Relaxed structures: Im-3m W(110) on P2/c GdTaO4(001)

8 cells of W(110) on 2 of GdTaO4(001), with [1-1-1] along [010]; the film is strained by +4.2% and −4.6% in the plane and +0.5% along its normal. The learned potential PET-MAD placed the film on the substrate, for up to three pairs of terminations. DFT then relaxed up to 6 Å on each side of the interface, with the rest of the substrate held and the rest of the film rigid, and the same atoms of each slab alone.

The interface (Gd14O56Ta14W48), relaxed in r2SCAN+rVV10:
132
Lattice="0 5.4617 0 -10.282 0 0 0 0 44.8" pbc="T T F"
O -10.032 2.74 7.085
O -4.891 2.74 7.085
O -6.906 5.14 7.268
O -1.765 5.14 7.268
Ta -5.8 3.945 8.132
Ta -0.659 3.945 8.132
Gd -8.4 1.294 8.185
Gd -3.26 1.294 8.185
O -9.615 5.08 8.882
O -4.474 5.08 8.882
O -7.12 2.975 9.222
O -1.979 2.975 9.222
O -9.792 2.45 9.688
O -4.651 2.45 9.688
O -7.186 0.409 9.952
O -2.045 0.409 9.952
Ta -6 1.624 10.777
Ta -0.859 1.624 10.777
Gd -8.588 4.163 10.767
Gd -3.448 4.163 10.767
O -9.991 0.396 11.575
O -4.85 0.396 11.575
O -7.353 2.407 11.991
O -2.212 2.407 11.991
O -10.112 3.023 12.195
O -4.971 3.023 12.195
O -7.5 5.005 12.617
O -2.359 5.005 12.617
Gd -8.889 1.283 13.4
Gd -3.748 1.283 13.4
Ta -6.319 3.785 13.4
Ta -1.178 3.785 13.4
O -10.278 5.005 14.182
O -5.137 5.005 14.182
O -7.653 3.068 14.678
O -2.512 3.068 14.678
O -5.294 2.394 14.767
O -0.153 2.394 14.767
O -7.81 0.457 15.262
O -2.669 0.457 15.262
Ta -6.628 1.676 16.045
Ta -1.487 1.676 16.045
Gd -9.199 4.179 16.045
Gd -4.058 4.179 16.045
O -5.447 0.457 16.827
O -0.306 0.457 16.827
O -7.962 2.394 17.322
O -2.821 2.394 17.322
O -5.604 3.068 17.412
O -0.463 3.068 17.412
O -8.119 5.005 17.907
O -2.978 5.005 17.907
Gd -9.508 1.283 18.689
Gd -4.367 1.283 18.689
Ta -6.938 3.785 18.689
Ta -1.797 3.785 18.689
O -5.756 5.005 19.472
O -0.615 5.005 19.472
O -8.279 3.063 19.946
O -0.778 2.392 20.039
O -3.137 3.085 19.963
O -5.913 2.41 20.101
O -8.442 0.466 20.566
O -3.355 0.499 20.607
Ta -7.269 1.685 21.348
Ta -2.109 1.719 21.328
Gd -9.825 4.167 21.348
Gd -4.692 4.188 21.365
O -0.982 0.409 22.041
O -6.128 0.415 22.128
O -8.597 2.464 22.561
O -3.463 2.479 22.605
O -1.081 3 22.667
O -6.213 3.013 22.823
O -8.699 5.078 23.246
O -3.62 5.027 23.287
Gd -10.223 1.259 23.862
Gd -4.947 1.282 23.868
Ta -2.485 3.742 24.045
Ta -7.602 3.791 24.033
O -0.98 4.804 24.611
O -6.178 4.947 24.853
O -1.989 2.011 25
O -8.994 2.809 25.065
W -6.183 0.66 26.638
W -3.568 2.688 26.556
W -6.077 3.415 26.556
W -1.022 4.796 26.588
W -8.688 1.389 26.702
W -8.752 4.118 26.736
W -3.593 5.348 26.82
W -1.038 1.968 26.852
W -9.975 0.339 28.934
W -2.284 0.996 28.913
W -4.866 1.714 28.89
W -7.414 2.397 28.881
W -9.981 3.1 28.931
W -2.276 3.717 28.94
W -4.853 4.406 28.874
W -7.391 5.135 28.886
W -6.136 0.665 31.136
W -3.569 2.712 31.143
W -8.694 1.366 31.15
W -0.993 2.037 31.162
W -6.135 3.405 31.153
W -8.704 4.089 31.152
W -0.994 4.782 31.163
W -3.573 5.443 31.156
W -9.988 0.334 33.402
W -2.277 1.016 33.402
W -4.847 1.699 33.402
W -7.418 2.382 33.402
W -9.988 3.064 33.402
W -2.277 3.747 33.402
W -4.847 4.43 33.402
W -7.418 5.112 33.402
W -6.129 0.676 35.639
W -8.699 1.359 35.639
W -0.988 2.042 35.639
W -3.558 2.724 35.639
W -6.129 3.407 35.639
W -8.699 4.09 35.639
W -0.988 4.772 35.639
W -3.558 5.455 35.639
W -9.982 0.334 37.8
W -2.271 1.017 37.8
W -4.841 1.699 37.8
W -7.412 2.382 37.8
W -9.982 3.065 37.8
W -2.271 3.747 37.8
W -4.841 4.43 37.8
W -7.412 5.113 37.8

The strained slab of Im-3m W(110) alone (W48), relaxed in r2SCAN+rVV10:
48
Lattice="0 5.4617 0 -10.282 0 0 0 0 25.6" pbc="T T F"
W -3.631 0.061 7.237
W -6.201 0.744 7.236
W -8.772 1.425 7.236
W -1.06 2.108 7.236
W -3.63 2.792 7.236
W -6.201 3.474 7.237
W -8.772 4.157 7.237
W -1.06 4.839 7.236
W -10.058 0.401 9.426
W -2.347 1.083 9.425
W -4.917 1.766 9.426
W -7.487 2.449 9.426
W -10.058 3.132 9.425
W -2.347 3.814 9.426
W -4.917 4.497 9.426
W -7.488 5.18 9.426
W -3.632 0.059 11.674
W -6.203 0.742 11.674
W -8.773 1.424 11.674
W -1.062 2.107 11.674
W -3.632 2.79 11.674
W -6.203 3.473 11.674
W -8.773 4.155 11.674
W -1.062 4.838 11.674
W -10.059 0.4 13.924
W -2.348 1.083 13.924
W -4.918 1.766 13.924
W -7.489 2.448 13.924
W -10.059 3.131 13.924
W -2.348 3.814 13.924
W -4.918 4.496 13.924
W -7.489 5.179 13.924
W -3.63 0.06 16.161
W -6.2 0.743 16.161
W -8.771 1.425 16.161
W -1.059 2.108 16.161
W -3.63 2.791 16.161
W -6.2 3.474 16.161
W -8.771 4.156 16.161
W -1.059 4.839 16.161
W -10.053 0.4 18.321
W -2.342 1.083 18.321
W -4.912 1.766 18.321
W -7.483 2.449 18.321
W -10.053 3.131 18.321
W -2.342 3.814 18.321
W -4.912 4.497 18.321
W -7.483 5.179 18.321
